Relaxed structures: Fm-3m RbH(100) on I4/mmm Ca4Bi2O(001)

5 cells of RbH(100) on 4 of Ca4Bi2O(001), with [031] along [010]; the film is strained by +0.2% and +0.2% in the plane and +0.1% along its normal. The learned potential PET-MAD placed the film on the substrate, for up to three pairs of terminations. DFT then relaxed up to 6 Å on each side of the interface, with the rest of the substrate held and the rest of the film rigid, and the same atoms of each slab alone.

The interface (24 Bi, 48 Ca, 35 H, 12 O and 35 Rb atoms), relaxed in r2SCAN+rVV10:
154
Lattice="9.4436 0 0 0 9.4436 0 0 0 56" pbc="T T F"
Ca 4.719 0 6.703
Ca 9.441 0 6.703
Ca 4.719 4.722 6.703
Ca 9.441 4.722 6.703
Bi 2.355 2.361 6.847
Bi 7.077 2.361 6.847
Bi 2.355 7.083 6.847
Bi 7.077 7.083 6.847
Ca 2.358 -0.001 9.228
Ca 7.08 -0.001 9.228
Ca 0 2.36 9.229
Ca 4.721 2.36 9.229
Ca 2.358 4.721 9.228
O 4.721 4.72 9.165
Ca 7.08 4.721 9.228
O 9.442 4.72 9.165
Ca 0 7.082 9.229
Ca 4.721 7.082 9.229
O 4.721 9.442 9.165
O 9.442 9.442 9.165
Bi 2.361 2.361 11.547
Bi 7.083 2.361 11.547
Bi 2.361 7.083 11.547
Bi 7.083 7.083 11.547
Ca 0 0 11.919
Ca 4.722 0 11.919
Ca 0 4.722 11.919
Ca 4.722 4.722 11.919
Ca 2.361 2.361 14.777
Ca 7.083 2.361 14.777
Ca 2.361 7.083 14.777
Ca 7.083 7.083 14.777
Bi 0 0 15.148
Bi 4.722 0 15.148
Bi 0 4.722 15.148
Bi 4.722 4.722 15.148
Ca 2.361 0 17.464
Ca 7.083 0 17.464
Ca 0 2.361 17.464
O 2.361 2.361 17.464
Ca 4.722 2.361 17.464
O 7.083 2.361 17.464
Ca 2.361 4.722 17.464
Ca 7.083 4.722 17.464
Ca 0 7.083 17.464
O 2.361 7.083 17.464
Ca 4.722 7.083 17.464
O 7.083 7.083 17.464
Bi 0 0 19.781
Bi 4.722 0 19.781
Bi 0 4.722 19.781
Bi 4.722 4.722 19.781
Ca 2.361 2.361 20.152
Ca 7.083 2.361 20.152
Ca 2.361 7.083 20.152
Ca 7.083 7.083 20.152
Ca 0 0 23.01
Ca 4.722 0 23.01
Ca 0 4.722 23.01
Ca 4.722 4.722 23.01
Bi 2.361 2.361 23.381
Bi 7.083 2.361 23.381
Bi 2.361 7.083 23.381
Bi 7.083 7.083 23.381
O 4.73 -0.001 25.72
Ca 4.739 2.365 25.657
Ca 9.427 2.356 25.657
Ca 2.357 4.738 25.657
O 4.723 4.729 25.72
Ca 7.079 4.735 25.748
O 9.436 4.722 25.719
Ca 4.736 7.086 25.748
Ca 9.43 7.079 25.748
O 0 9.436 25.719
Ca 2.365 9.427 25.657
Ca 7.087 9.43 25.748
Bi 2.361 2.361 27.842
Bi 7.083 2.361 28.066
Bi 2.361 7.082 28.066
Bi 7.083 7.082 28.194
Ca 0.13 0.068 28.342
Ca 4.655 0.128 28.341
Ca 0.068 4.592 28.343
Ca 4.593 4.654 28.341
H 0.452 0.164 30.677
H 4.559 0.449 30.675
H 0.165 4.269 30.678
H 4.271 4.557 30.674
Rb 7.26 0.317 31.278
Rb 2.366 2.359 31.259
Rb 6.906 4.397 31.277
Rb 0.321 6.905 31.278
Rb 4.399 7.258 31.279
H 7.082 7.079 32.029
Rb 5.125 1.336 34.314
Rb 9.048 3.368 34.301
Rb 3.379 5.114 34.311
Rb 1.346 9.037 34.311
H 7.981 0.578 34.362
H 2.364 2.353 34.386
H 6.189 4.126 34.36
H 0.589 6.179 34.361
H 4.136 7.97 34.363
Rb 7.084 7.072 34.591
Rb 8.029 0.463 37.348
H 5.196 1.408 37.348
Rb 2.363 2.352 37.348
H 8.974 3.296 37.348
Rb 6.141 4.241 37.348
H 3.307 5.185 37.348
Rb 0.474 6.13 37.348
H 7.085 7.074 37.348
Rb 4.252 8.018 37.348
H 1.419 8.963 37.348
H 8.029 0.463 40.331
Rb 5.196 1.408 40.331
H 2.363 2.352 40.331
Rb 8.974 3.296 40.331
H 6.141 4.241 40.331
Rb 3.307 5.185 40.331
H 0.474 6.13 40.331
Rb 7.085 7.074 40.331
H 4.252 8.018 40.331
Rb 1.419 8.963 40.331
Rb 8.029 0.463 43.315
H 5.196 1.408 43.315
Rb 2.363 2.352 43.315
H 8.974 3.296 43.315
Rb 6.141 4.241 43.315
H 3.307 5.185 43.315
Rb 0.474 6.13 43.315
H 7.085 7.074 43.315
Rb 4.252 8.018 43.315
H 1.419 8.963 43.315
H 8.028 0.464 46.312
Rb 5.206 1.416 46.296
H 2.362 2.352 46.312
Rb 8.983 3.304 46.296
H 6.139 4.241 46.312
Rb 3.317 5.193 46.296
H 0.473 6.13 46.312
Rb 7.095 7.082 46.296
H 4.25 8.018 46.312
Rb 1.429 8.97 46.296
H 5.189 1.402 49.204
H 8.967 3.291 49.204
H 3.3 5.179 49.204
H 7.078 7.068 49.204
H 1.412 8.957 49.204
Rb 8.028 0.462 49.277
Rb 2.361 2.35 49.277
Rb 6.139 4.239 49.277
Rb 0.473 6.128 49.277
Rb 4.25 8.017 49.277

The strained slab of Fm-3m RbH(100) alone (35 H and 35 Rb atoms), relaxed in r2SCAN+rVV10:
70
Lattice="9.4436 0 0 0 9.4436 0 0 0 32" pbc="T T F"
Rb 8.022 0.463 7.074
H 5.178 1.406 7.124
Rb 2.351 2.352 7.052
H 8.949 3.299 7.136
Rb 6.127 4.244 7.064
H 3.272 5.185 7.133
Rb 0.456 6.131 7.074
H 7.053 7.073 7.149
Rb 4.24 8.021 7.062
H 1.393 8.961 7.143
H 8.022 0.473 10.037
Rb 5.198 1.413 10.039
H 2.357 2.359 10.021
Rb 8.983 3.311 10.048
H 6.133 4.242 10.026
Rb 3.306 5.196 10.044
H 0.47 6.14 10.041
H 4.245 8.029 10.033
Rb 7.08 7.087 10.064
Rb 1.414 8.975 10.061
Rb 8.03 0.464 13.018
H 5.197 1.408 13.018
Rb 2.364 2.352 13.018
H 8.974 3.297 13.018
Rb 6.141 4.241 13.018
H 3.308 5.186 13.018
Rb 0.475 6.13 13.018
H 7.085 7.074 13.018
Rb 4.252 8.019 13.018
H 1.419 8.963 13.018
H 8.03 0.464 16.002
Rb 5.197 1.408 16.002
H 2.364 2.352 16.002
Rb 8.974 3.297 16.002
H 6.141 4.241 16.002
Rb 3.308 5.186 16.002
H 0.475 6.13 16.002
Rb 7.085 7.074 16.002
H 4.252 8.019 16.002
Rb 1.419 8.963 16.002
Rb 8.03 0.464 18.985
H 5.197 1.408 18.985
Rb 2.364 2.352 18.985
H 8.974 3.297 18.985
Rb 6.141 4.241 18.985
H 3.308 5.186 18.985
Rb 0.475 6.13 18.985
H 7.085 7.074 18.985
Rb 4.252 8.019 18.985
H 1.419 8.963 18.985
H 8.029 0.464 21.982
Rb 5.207 1.416 21.967
H 2.362 2.353 21.982
Rb 8.984 3.305 21.967
H 6.14 4.241 21.982
Rb 3.318 5.193 21.967
H 0.474 6.13 21.982
Rb 7.096 7.082 21.967
H 4.251 8.019 21.982
Rb 1.429 8.971 21.967
Rb 8.028 0.462 24.948
H 5.19 1.402 24.874
Rb 2.362 2.351 24.948
H 8.967 3.291 24.874
Rb 6.14 4.239 24.948
H 3.301 5.18 24.874
Rb 0.473 6.128 24.948
H 7.079 7.068 24.874
Rb 4.251 8.017 24.948
H 1.413 8.957 24.874
